Relaxed structures from a DFT study of W in place of Zr at the 180° domain wall on (010) in polar orthorhombic (Pca21) ZrO2

They can include metastable forms and reference structures, such as a clean host or a free molecule. Learned potentials proposed many of the starting structures, and made any amorphous part.

The defect with the wall at one place (O112WZr55, charge +2), relaxed in r2SCAN+rVV10:
168
Lattice="5.0826 5.2714 0 -5.0826 5.2714 0 0.0007 0.0002 35.3542" pbc="T T T"
O -1.245 1.382 0.206
O -3.786 6.549 0.206
O 1.297 6.548 0.206
O -1.245 6.652 0.207
Zr 0.048 2.823 1.181
Zr -2.493 5.104 1.179
Zr 2.59 5.104 1.179
Zr 0.049 8.093 1.181
O -3.14 3.313 2.121
O 1.942 3.313 2.121
O -0.6 4.611 2.122
O -0.6 9.882 2.121
O -0.602 1.967 2.9
O -3.144 5.955 2.9
O 1.938 5.954 2.9
O -0.602 7.238 2.9
Zr 0.057 0.176 3.881
Zr 0.057 5.447 3.881
Zr -2.485 7.743 3.88
Zr 2.598 7.743 3.88
O -1.211 3.882 4.837
O -3.753 4.033 4.837
O 1.329 4.033 4.837
O -1.211 9.154 4.837
O 1.327 1.397 5.252
O -1.215 6.518 5.252
O 3.868 6.518 5.252
O 1.327 6.668 5.253
Zr 0.055 2.808 6.221
Zr -2.486 5.104 6.22
Zr 2.596 5.104 6.22
Zr 0.055 8.08 6.221
O -3.147 3.312 7.189
O 1.936 3.312 7.189
O -0.607 4.598 7.189
O -0.607 9.869 7.19
O -0.611 1.966 7.968
O -3.153 5.941 7.968
O 1.929 5.941 7.968
O -0.611 7.237 7.968
Zr 0.035 0.176 8.922
Zr 0.035 5.447 8.922
Zr -2.506 7.729 8.92
Zr 2.576 7.729 8.92
O 1.28 3.897 9.881
O -1.261 4.005 9.882
O 3.822 4.005 9.883
O 1.28 9.168 9.882
O 1.305 1.375 10.325
O -1.236 6.526 10.324
O 3.846 6.526 10.324
O 1.305 6.646 10.325
Zr 0.003 2.807 11.243
Zr -2.539 5.092 11.241
Zr 2.543 5.092 11.242
Zr 0.002 8.078 11.243
O -1.885 3.309 12.242
O 0.655 4.587 12.242
O -1.886 8.581 12.244
O 0.658 9.856 12.244
O 0.625 1.957 13.014
O -1.918 5.933 13.015
O 3.166 5.936 13.013
O 0.623 7.23 13.015
Zr -0.041 0.163 13.94
Zr -0.043 5.432 13.942
Zr -2.583 7.728 13.941
Zr 2.498 7.73 13.939
O 1.239 3.862 14.956
O -1.302 4.023 14.963
O 3.782 4.027 14.96
O 1.237 9.136 14.966
O -1.331 1.399 15.359
O -3.873 6.487 15.368
O 1.211 6.49 15.362
O -1.33 6.67 15.363
Zr -0.042 2.784 16.286
Zr -2.582 5.095 16.29
Zr 2.505 5.102 16.28
Zr -0.04 8.06 16.284
O -1.869 3.333 17.347
O 3.209 3.338 17.337
O 0.679 4.544 17.327
O 0.68 9.809 17.371
O -1.922 5.952 18.046
O 3.166 5.958 18.049
O 0.619 1.931 18.063
O 0.619 7.206 18.051
Zr -0.091 0.15 18.997
Zr -0.073 5.407 18.96
Zr -2.629 7.74 18.966
Zr 2.445 7.732 18.987
O 1.198 3.833 20.038
O -1.334 4.037 20.025
O 3.735 4.043 20.038
O 1.188 9.102 20.138
O 1.154 6.434 20.392
O -1.375 6.671 20.386
O 3.688 6.686 20.418
O -3.931 6.458 20.46
Zr -0.098 2.783 21.343
Zr -2.578 5.116 21.327
Zr -0.111 7.986 21.346
Zr 2.456 5.093 21.351
O -1.932 3.344 22.387
O 3.16 3.306 22.369
O 0.669 4.499 22.439
O 0.537 9.893 22.586
O -1.893 5.981 23.035
O 0.707 7.177 23.024
O 0.518 1.857 23.144
O 3.326 5.918 23.109
Zr -2.661 7.744 24.019
W -0.09 0.164 24.089
Zr -0.089 5.439 24.071
Zr 2.473 7.771 24.074
O 3.792 4.202 24.976
O 1.129 9.158 24.985
O 1.213 3.805 25.091
O -1.369 4.096 25.062
O -3.963 6.343 25.307
O -1.3 1.428 25.38
O 1.194 6.5 25.417
O -1.399 6.773 25.396
Zr -0.085 2.83 26.475
Zr -2.606 5.125 26.481
Zr 2.458 5.149 26.477
Zr -0.065 8.073 26.47
O -1.899 3.352 27.4
O 3.204 3.375 27.373
O 0.648 4.592 27.421
O 0.668 9.838 27.406
O 0.748 1.904 28.038
O -1.819 6.016 28.087
O 3.253 6.023 28.09
O 0.705 7.206 28.098
Zr -2.553 7.767 29.148
Zr -0.017 0.174 29.156
Zr -0.019 5.452 29.177
Zr 2.515 7.764 29.178
O 1.227 3.869 30.077
O -1.318 4.066 30.08
O 3.768 4.065 30.073
O 1.223 9.148 30.088
O -1.278 1.417 30.477
O -3.822 6.525 30.459
O 1.263 6.525 30.487
O -1.285 6.694 30.48
Zr -0.024 2.821 31.512
Zr -2.571 5.121 31.512
Zr 2.52 5.114 31.512
Zr -0.028 8.094 31.517
O -1.9 3.323 32.428
O 3.183 3.323 32.43
O -4.443 4.62 32.429
O 0.643 4.617 32.427
O 0.682 1.966 33.193
O -1.861 5.969 33.197
O 3.22 5.97 33.196
O 0.676 7.241 33.2
Zr 0.019 0.187 34.213
Zr 0.02 5.458 34.21
Zr -2.521 7.745 34.212
Zr 2.561 7.747 34.209
O -1.218 3.904 35.118
O -3.76 4.027 35.119
O 1.323 4.026 35.118
O -1.218 9.175 35.118

The defect with the wall at one place (O112WZr55, charge +2), relaxed in r2SCAN+rVV10:
168
Lattice="5.0826 5.2714 0 -5.0826 5.2714 0 0.0007 0.0002 35.3542" pbc="T T T"
O -1.243 1.374 0.229
O -3.784 6.525 0.228
O 1.299 6.525 0.228
O -1.243 6.645 0.229
Zr 0.06 2.806 1.145
Zr -2.481 5.09 1.144
Zr 2.601 5.09 1.143
Zr 0.06 8.077 1.145
O -3.134 3.307 2.145
O 1.948 3.307 2.143
O -0.592 4.586 2.143
O -0.595 9.855 2.145
O -0.563 1.956 2.916
O -3.103 5.934 2.915
O 1.98 5.932 2.916
O -0.56 7.228 2.916
Zr 0.103 0.162 3.841
Zr 0.105 5.431 3.844
Zr -2.436 7.729 3.84
Zr 2.645 7.727 3.842
O -1.177 3.861 4.857
O -3.72 4.025 4.861
O 1.364 4.021 4.864
O -1.174 9.135 4.867
O -1.148 1.215 5.269
O -1.15 6.489 5.263
O -3.69 6.669 5.26
O 1.391 6.668 5.264
Zr 0.103 2.782 6.187
Zr -2.443 5.1 6.181
Zr 2.644 5.093 6.191
Zr 0.102 8.058 6.186
O -3.147 3.336 7.238
O 1.931 3.331 7.249
O -0.617 4.543 7.229
O -0.618 9.808 7.273
O 1.983 5.951 7.947
O -0.558 1.929 7.964
O -3.105 5.957 7.951
O -0.558 7.205 7.953
Zr -4.93 5.42 8.9
Zr 0.135 5.405 8.863
Zr -2.383 7.731 8.89
Zr 2.691 7.739 8.869
O -1.136 3.831 9.943
O -3.673 4.042 9.943
O 1.396 4.036 9.93
O -1.126 9.1 10.044
O -1.092 6.433 10.296
O -3.627 6.685 10.322
O 1.437 6.67 10.289
O -1.09 1.185 10.363
Zr 0.16 2.781 11.249
Zr 2.64 5.115 11.234
Zr -2.394 5.092 11.256
Zr 0.174 7.984 11.252
O -3.099 3.305 12.276
O 1.992 3.343 12.294
O -0.608 4.498 12.347
O -0.478 9.892 12.497
O 1.952 5.981 12.942
O -0.647 7.175 12.931
O -3.265 5.917 13.017
O -0.459 1.856 13.052
Zr -2.36 2.472 13.927
W 0.152 0.163 13.998
Zr 0.15 5.438 13.98
Zr -2.411 7.771 13.983
O -3.731 4.202 14.887
O -1.067 9.155 14.898
O -1.151 3.804 15.003
O 1.431 4.096 14.973
O 4.026 6.341 15.218
O 1.363 1.429 15.291
O -1.131 6.498 15.327
O 1.461 6.774 15.306
Zr 0.147 2.83 16.387
Zr -2.396 5.149 16.39
Zr 2.669 5.125 16.393
Zr 0.128 8.071 16.383
O -3.142 3.375 17.287
O 1.96 3.352 17.314
O -0.587 4.591 17.335
O -0.606 9.837 17.32
O -0.685 1.903 17.952
O -3.19 6.022 18.004
O 1.882 6.015 18.001
O -0.642 7.205 18.012
Zr 0.081 0.172 19.07
Zr 0.082 5.451 19.091
Zr -2.452 7.764 19.092
Zr 2.616 7.766 19.063
O -1.164 3.868 19.994
O -3.705 4.064 19.989
O 1.381 4.065 19.997
O -1.16 9.147 20.004
O -1.197 1.253 20.375
O 1.341 1.416 20.393
O -1.199 6.524 20.402
O 1.348 6.693 20.395
Zr 0.087 2.82 21.427
Zr -2.456 5.113 21.428
Zr 2.634 5.12 21.427
Zr 0.091 8.093 21.432
O -3.12 3.322 22.347
O 1.964 3.322 22.345
O -0.58 4.617 22.344
O -0.576 9.891 22.346
O -0.618 1.965 23.111
O -3.156 5.968 23.113
O 1.926 5.968 23.114
O -0.612 7.241 23.118
Zr 0.045 0.187 24.129
Zr 0.044 5.457 24.126
Zr -2.497 7.746 24.125
Zr 2.585 7.744 24.128
O 1.281 3.903 25.033
O -1.259 4.025 25.034
O 3.823 4.026 25.035
O 1.281 9.174 25.034
O 1.308 1.381 25.477
O -1.234 6.547 25.476
O 3.849 6.548 25.476
O 1.308 6.651 25.478
Zr 0.015 2.822 26.449
Zr -2.527 5.103 26.447
Zr 2.555 5.103 26.447
Zr 0.014 8.093 26.449
O -1.88 3.312 27.389
O -4.421 4.611 27.389
O 0.663 4.611 27.389
O -1.88 8.583 27.389
O 0.664 1.967 28.168
O -1.877 5.953 28.168
O 3.206 5.953 28.167
O 0.663 7.238 28.168
Zr 0.006 0.175 29.147
Zr 0.006 5.447 29.147
Zr -2.535 7.741 29.146
Zr 2.548 7.742 29.146
O 1.275 3.882 30.1
O -1.266 4.032 30.1
O 3.816 4.032 30.1
O 1.275 9.153 30.1
O -1.264 1.395 30.517
O -3.805 6.518 30.517
O 1.278 6.518 30.517
O -1.264 6.667 30.518
Zr 0.008 2.808 31.483
Zr -2.533 5.102 31.481
Zr 2.549 5.102 31.481
Zr 0.008 8.08 31.483
O -1.875 3.31 32.449
O -4.415 4.598 32.45
O 0.668 4.598 32.449
O -1.875 8.581 32.449
O 0.673 1.965 33.228
O -1.868 5.94 33.228
O 3.215 5.94 33.228
O 0.673 7.237 33.228
Zr 0.028 0.175 34.181
Zr 0.027 5.446 34.181
Zr -2.514 7.727 34.18
Zr 2.569 7.727 34.179
O -1.217 3.895 35.137
O -3.759 4.004 35.14
O 1.323 4.004 35.139
O -1.217 9.167 35.138

The defect with the wall at one place (O112WZr55, charge +2), relaxed in r2SCAN+rVV10:
168
Lattice="5.0826 5.2714 0 -5.0826 5.2714 0 0.0007 0.0002 35.3542" pbc="T T T"
O -1.266 1.377 0.222
O -3.807 6.536 0.221
O 1.276 6.536 0.221
O -1.266 6.648 0.222
Zr 0.03 2.813 1.167
Zr -2.511 5.096 1.165
Zr 2.571 5.096 1.165
Zr 0.03 8.085 1.167
O -3.161 3.308 2.134
O 1.922 3.308 2.134
O -0.621 4.599 2.134
O -0.621 9.871 2.134
O -0.61 1.964 2.913
O -3.152 5.941 2.913
O 1.931 5.941 2.913
O -0.61 7.235 2.913
Zr 0.046 0.169 3.865
Zr 0.046 5.441 3.865
Zr -2.496 7.733 3.864
Zr 2.587 7.733 3.864
O -1.231 3.876 4.846
O -3.772 4.023 4.846
O 1.31 4.023 4.845
O -1.231 9.148 4.845
O 1.322 1.39 5.263
O -1.22 6.508 5.262
O 3.862 6.508 5.262
O 1.321 6.662 5.263
Zr 0.042 2.799 6.202
Zr -2.499 5.097 6.2
Zr 2.583 5.097 6.201
Zr 0.041 8.07 6.202
O -3.164 3.31 7.198
O 1.922 3.307 7.196
O -0.623 4.585 7.198
O -0.622 9.857 7.196
O -0.615 1.961 7.973
O -3.157 5.93 7.975
O 1.926 5.93 7.975
O -0.614 7.233 7.975
Zr 0.031 0.169 8.899
Zr 0.03 5.439 8.903
Zr -2.511 7.719 8.901
Zr 2.571 7.721 8.9
O 1.277 3.889 9.883
O -1.264 3.991 9.891
O 3.82 3.995 9.888
O 1.275 9.165 9.893
O 1.303 1.367 10.335
O -1.237 6.513 10.331
O 3.846 6.515 10.326
O 1.305 6.643 10.331
Zr -0.007 2.792 11.223
Zr -2.546 5.083 11.227
Zr 2.539 5.088 11.217
Zr -0.005 8.069 11.222
O 0.665 4.567 12.241
O -1.882 3.308 12.261
O -1.886 8.584 12.251
O 0.666 9.831 12.283
O 0.605 1.948 13.025
O -1.939 5.93 13.011
O 3.15 5.938 13.012
O 0.602 7.225 13.016
Zr -0.079 0.154 13.939
Zr -0.061 5.411 13.902
Zr -2.617 7.732 13.909
Zr 2.457 7.724 13.929
O 1.211 3.839 14.971
O -1.321 4.027 14.958
O 3.748 4.033 14.971
O 1.201 9.109 15.072
O 1.17 6.439 15.338
O -1.358 6.663 15.332
O -3.914 6.463 15.404
O 3.705 6.677 15.364
Zr -0.084 2.783 16.28
Zr -2.564 5.112 16.266
Zr 2.47 5.088 16.288
Zr -0.097 7.986 16.284
O -1.925 3.339 17.324
O 3.167 3.301 17.306
O 0.676 4.498 17.378
O 0.543 9.892 17.527
O -1.891 5.976 17.979
O 0.708 7.177 17.969
O 0.521 1.856 18.087
O 3.328 5.915 18.053
W -0.085 0.162 19.031
Zr -0.085 5.437 19.012
Zr -2.656 7.742 18.959
Zr 2.477 7.769 19.015
O 3.796 4.201 19.919
O 1.132 9.156 19.928
O 1.216 3.803 20.035
O -1.366 4.094 20.005
O -1.298 1.427 20.324
O -3.961 6.341 20.25
O -1.396 6.773 20.338
O 1.196 6.498 20.359
Zr -0.083 2.829 21.419
Zr -2.605 5.124 21.426
Zr 2.46 5.147 21.421
Zr -0.064 8.07 21.414
O -1.894 3.353 22.348
O 3.208 3.375 22.321
O 0.653 4.588 22.369
O 0.672 9.834 22.354
O 0.748 1.9 22.981
O -1.819 6.016 23.03
O 3.252 6.023 23.033
O 0.704 7.202 23.041
Zr -0.025 0.17 24.101
Zr -0.026 5.448 24.121
Zr -2.561 7.767 24.093
Zr 2.508 7.765 24.122
O 1.217 3.861 25.032
O -1.328 4.07 25.035
O 3.758 4.069 25.028
O 1.213 9.14 25.042
O -1.285 1.423 25.419
O -3.829 6.516 25.401
O 1.255 6.516 25.429
O -1.292 6.7 25.421
Zr -0.03 2.814 26.463
Zr -2.577 5.125 26.463
Zr 2.513 5.117 26.463
Zr -0.034 8.087 26.468
O -1.88 3.339 27.402
O 3.203 3.339 27.404
O -4.423 4.6 27.403
O 0.663 4.598 27.4
O 0.695 1.942 28.12
O -1.849 5.989 28.124
O 3.233 5.989 28.123
O 0.689 7.218 28.128
Zr -0.013 0.176 29.161
Zr -0.012 5.446 29.159
Zr -2.552 7.754 29.16
Zr 2.529 7.756 29.158
O 1.242 3.876 30.095
O -1.299 4.051 30.096
O 3.783 4.05 30.096
O 1.242 9.149 30.096
O -1.282 1.407 30.5
O -3.823 6.521 30.5
O 1.26 6.52 30.5
O -1.282 6.677 30.501
Zr -0.02 2.815 31.503
Zr -2.562 5.109 31.501
Zr 2.52 5.109 31.501
Zr -0.02 8.086 31.502
O -1.902 3.314 32.443
O 3.18 3.313 32.443
O -4.443 4.608 32.444
O 0.64 4.608 32.444
O 0.657 1.966 33.218
O -1.883 5.953 33.218
O 3.2 5.954 33.217
O 0.657 7.237 33.218
Zr 0.004 0.18 34.2
Zr 0.003 5.452 34.201
Zr -2.538 7.736 34.199
Zr 2.545 7.736 34.199
O -1.24 3.899 35.132
O -3.782 4.014 35.133
O 1.301 4.014 35.133
O -1.24 9.171 35.132

The defect with the wall at one place (O112WZr55, charge +2), relaxed in r2SCAN+rVV10:
168
Lattice="5.0826 5.2714 0 -5.0826 5.2714 0 0.0007 0.0002 35.3542" pbc="T T T"
O -1.274 1.376 0.223
O -3.815 6.536 0.222
O 1.268 6.536 0.222
O -1.274 6.647 0.223
Zr 0.021 2.812 1.168
Zr -2.521 5.097 1.167
Zr 2.562 5.097 1.167
Zr 0.021 8.084 1.168
O -3.174 3.309 2.137
O 1.909 3.309 2.137
O -0.633 4.597 2.137
O -0.633 9.869 2.137
O -0.622 1.963 2.913
O -3.165 5.941 2.913
O 1.918 5.941 2.913
O -0.622 7.235 2.913
Zr 0.034 0.169 3.866
Zr 0.034 5.44 3.866
Zr -2.507 7.734 3.865
Zr 2.575 7.734 3.865
O -1.244 3.872 4.854
O -3.785 4.028 4.854
O 1.297 4.028 4.853
O -1.244 9.143 4.853
O 1.309 1.397 5.261
O -1.233 6.501 5.26
O 3.85 6.501 5.261
O 1.309 6.67 5.261
Zr 0.024 2.795 6.207
Zr -2.517 5.102 6.205
Zr 2.565 5.101 6.207
Zr 0.023 8.067 6.207
O 1.873 3.326 7.222
O -0.672 4.567 7.225
O 1.868 8.6 7.225
O -0.671 9.839 7.223
O -0.653 1.943 7.957
O -3.196 5.949 7.958
O 1.886 5.948 7.957
O -0.654 7.215 7.956
Zr 0.031 0.158 8.903
Zr 0.027 5.431 8.905
Zr -2.513 7.73 8.903
Zr 2.569 7.731 8.902
O -1.258 3.862 9.921
O -3.793 4.026 9.929
O 1.286 4.022 9.919
O -1.252 9.134 9.919
O 1.317 1.392 10.331
O -1.228 6.494 10.325
O 3.858 6.493 10.324
O 1.316 6.669 10.326
Zr 0.022 2.786 11.247
Zr 2.57 5.096 11.24
Zr -2.517 5.098 11.253
Zr 0.025 8.064 11.251
O -3.205 3.326 12.305
O 1.89 3.311 12.272
O -0.647 4.571 12.257
O -0.651 9.848 12.276
O -0.633 1.956 13.049
O 1.917 5.932 13.025
O -0.634 7.227 13.034
O -3.173 5.922 13.062
Zr 0.039 5.427 13.923
Zr -2.528 7.723 13.946
Zr 0.014 0.161 13.958
Zr 2.557 7.717 13.966
O -1.268 3.992 14.945
O 1.266 3.888 14.958
O 3.802 3.993 14.96
O 1.246 9.167 15.063
O 1.299 1.367 15.437
O -1.228 6.503 15.372
O 3.836 6.506 15.401
O 1.297 6.618 15.374
Zr -0.031 2.802 16.28
Zr -2.516 5.108 16.269
Zr 2.529 5.074 16.286
Zr -0.039 8.001 16.284
O -1.924 3.311 17.298
O -1.91 8.551 17.288
O 0.679 4.524 17.355
O 0.539 9.907 17.513
O -1.907 5.953 18.014
O 0.687 7.196 18.004
O 0.514 1.865 18.105
O 3.319 5.9 18.081
W -0.073 0.167 19.035
Zr -0.068 5.441 19.02
Zr -2.635 7.733 18.965
Zr 2.491 7.766 19.017
O 3.815 4.188 19.921
O 1.15 9.169 19.921
O 1.233 3.809 20.024
O -1.35 4.082 20
O -1.283 1.418 20.332
O -3.946 6.35 20.26
O -1.378 6.763 20.349
O 1.215 6.504 20.368
Zr -0.066 2.828 21.417
Zr -2.59 5.119 21.424
Zr 2.476 5.142 21.419
Zr -0.048 8.073 21.413
O -1.886 3.346 22.343
O 3.215 3.369 22.319
O 0.659 4.59 22.363
O 0.681 9.836 22.352
O 0.748 1.902 22.988
O -1.819 6.009 23.035
O 3.254 6.016 23.038
O 0.705 7.204 23.046
Zr -0.017 0.168 24.102
Zr -0.019 5.447 24.12
Zr -2.553 7.764 24.094
Zr 2.515 7.762 24.122
O 1.224 3.861 25.031
O -1.321 4.067 25.034
O 3.765 4.066 25.028
O 1.221 9.139 25.042
O -1.279 1.42 25.421
O -3.823 6.515 25.404
O 1.262 6.515 25.429
O -1.285 6.696 25.422
Zr -0.025 2.813 26.462
Zr -2.572 5.122 26.463
Zr 2.518 5.115 26.463
Zr -0.029 8.086 26.467
O -1.876 3.337 27.402
O 3.207 3.336 27.404
O -4.42 4.599 27.403
O 0.666 4.597 27.4
O 0.696 1.941 28.121
O -1.848 5.987 28.125
O 3.234 5.988 28.124
O 0.69 7.216 28.128
Zr -0.012 0.174 29.161
Zr -0.011 5.444 29.159
Zr -2.552 7.753 29.161
Zr 2.53 7.755 29.158
O 1.241 3.875 30.096
O -1.3 4.049 30.096
O 3.783 4.049 30.097
O 1.241 9.148 30.096
O -1.283 1.406 30.5
O -3.824 6.52 30.501
O 1.259 6.519 30.501
O -1.283 6.676 30.502
Zr -0.023 2.815 31.503
Zr -2.564 5.107 31.502
Zr 2.518 5.108 31.501
Zr -0.022 8.085 31.503
O -1.906 3.312 32.444
O 3.177 3.312 32.444
O 0.637 4.607 32.444
O 0.637 9.879 32.444
O 0.652 1.965 33.219
O -1.888 5.953 33.219
O 3.194 5.953 33.218
O 0.652 7.236 33.219
Zr -0.003 0.179 34.201
Zr -0.003 5.45 34.201
Zr -2.544 7.736 34.2
Zr 2.538 7.736 34.2
O -1.248 3.899 35.134
O -3.789 4.014 35.135
O 1.293 4.014 35.135
O -1.248 9.17 35.134

The defect with the wall at one place (O112WZr55, charge +2), relaxed in r2SCAN+rVV10:
168
Lattice="5.0826 5.2714 0 -5.0826 5.2714 0 0.0007 0.0002 35.3542" pbc="T T T"
O -1.219 1.374 0.215
O -3.76 6.535 0.215
O 1.323 6.535 0.215
O -1.219 6.646 0.215
Zr 0.076 2.811 1.162
Zr -2.465 5.096 1.161
Zr 2.617 5.096 1.161
Zr 0.076 8.083 1.162
O -3.12 3.31 2.132
O 1.963 3.309 2.132
O -0.579 4.596 2.132
O -0.579 9.868 2.132
O -0.568 1.962 2.906
O -3.11 5.942 2.906
O 1.973 5.942 2.906
O -0.568 7.233 2.906
Zr 0.092 0.168 3.861
Zr 0.092 5.44 3.861
Zr -2.45 7.734 3.86
Zr 2.633 7.734 3.86
O -1.185 3.871 4.85
O -3.727 4.03 4.851
O 1.356 4.03 4.85
O -1.185 9.143 4.851
O -1.175 1.229 5.255
O -1.175 6.501 5.255
O -3.716 6.672 5.255
O 1.367 6.672 5.255
Zr 0.081 2.796 6.204
Zr -2.459 5.103 6.204
Zr 2.623 5.103 6.203
Zr 0.082 8.067 6.204
O -3.159 3.332 7.226
O 1.923 3.331 7.225
O -0.617 4.567 7.224
O -0.62 9.836 7.226
O -3.14 5.955 7.95
O -0.6 1.942 7.951
O 1.943 5.952 7.951
O -0.598 7.214 7.951
Zr 0.091 0.162 8.9
Zr 0.092 5.43 8.902
Zr -2.448 7.736 8.899
Zr 2.632 7.734 8.902
O -1.191 3.859 9.924
O -3.734 4.035 9.929
O 1.351 4.032 9.931
O -1.188 9.133 9.934
O -1.16 1.215 10.325
O -1.162 6.49 10.32
O -3.703 6.678 10.316
O 1.379 6.677 10.32
Zr -2.458 5.107 11.248
Zr 0.088 2.786 11.252
Zr 2.628 5.099 11.257
Zr 0.087 8.061 11.251
O -3.164 3.34 12.301
O 1.914 3.334 12.311
O -0.63 4.553 12.289
O -0.635 9.816 12.333
O -0.59 1.936 13.03
O -3.133 5.961 13.017
O 1.954 5.953 13.016
O -0.586 7.214 13.021
Zr 0.097 5.416 13.932
Zr 2.652 7.74 13.938
Zr 0.114 0.159 13.967
Zr -2.419 7.736 13.958
O -1.173 3.848 14.989
O -3.714 4.04 14.998
O 1.359 4.035 14.989
O -1.165 9.122 15.098
O -1.133 1.205 15.437
O -1.135 6.457 15.372
O -3.672 6.681 15.388
O 1.393 6.664 15.366
Zr 0.119 2.797 16.302
Zr -2.433 5.093 16.315
Zr 2.601 5.12 16.308
Zr 0.134 8.004 16.313
O -3.074 3.275 17.293
O 1.994 3.322 17.323
O -0.585 4.534 17.36
O -0.459 9.914 17.517
O -0.648 7.211 18.035
O -0.486 1.862 18.148
O -3.27 5.893 18.105
O 1.947 5.961 18.058
Zr 0.073 5.451 19.047
Zr -2.503 7.715 19.027
Zr 2.614 7.766 19.019
W 0.042 0.191 19.075
O -3.863 4.013 19.852
O 3.883 4.114 19.917
O 1.317 3.884 19.989
O -1.257 4.013 19.98
O 3.923 6.464 20.337
O 1.26 1.328 20.359
O -1.224 6.556 20.403
O 1.36 6.724 20.403
Zr 0.03 2.838 21.407
Zr -2.503 5.114 21.405
Zr 2.552 5.109 21.404
Zr 0.026 8.099 21.405
O -1.87 3.298 22.294
O -4.384 4.596 22.308
O 0.673 4.619 22.315
O -1.871 8.583 22.274
O 0.713 1.95 23.06
O -1.845 5.965 23.079
O 3.251 5.977 23.057
O 0.684 7.231 23.077
Zr 0.032 0.173 24.102
Zr 0.023 5.447 24.118
Zr -2.513 7.752 24.103
Zr 2.563 7.754 24.108
O 1.276 3.873 25.019
O -1.268 4.047 25.019
O 3.817 4.049 25.01
O 1.275 9.147 25.024
O -1.231 1.406 25.419
O -3.772 6.519 25.42
O 1.311 6.518 25.426
O -1.234 6.68 25.428
Zr 0.025 2.809 26.454
Zr -2.518 5.112 26.456
Zr 2.569 5.111 26.452
Zr 0.026 8.084 26.456
O -1.831 3.328 27.391
O -4.374 4.596 27.391
O 0.71 4.595 27.388
O -1.831 8.6 27.389
O 0.736 1.942 28.122
O -1.807 5.978 28.123
O 3.276 5.979 28.12
O 0.733 7.215 28.123
Zr 0.038 0.171 29.154
Zr 0.039 5.441 29.152
Zr -2.502 7.749 29.152
Zr 2.58 7.749 29.152
O 1.292 3.873 30.087
O -1.248 4.044 30.088
O 3.834 4.044 30.087
O 1.293 9.145 30.088
O -1.231 1.401 30.494
O -3.772 6.517 30.494
O 1.31 6.516 30.494
O -1.231 6.672 30.494
Zr 0.03 2.811 31.495
Zr -2.511 5.105 31.494
Zr 2.571 5.104 31.494
Zr 0.03 8.082 31.495
O -1.853 3.31 32.436
O -4.393 4.605 32.437
O 0.689 4.605 32.437
O -1.853 8.581 32.436
O 0.706 1.963 33.211
O -1.835 5.95 33.211
O 3.248 5.95 33.211
O 0.706 7.234 33.211
Zr 0.052 0.177 34.194
Zr 0.051 5.449 34.194
Zr -2.49 7.734 34.193
Zr 2.593 7.734 34.193
O -1.193 3.897 35.128
O -3.734 4.012 35.128
O 1.348 4.012 35.128
O -1.193 9.169 35.127
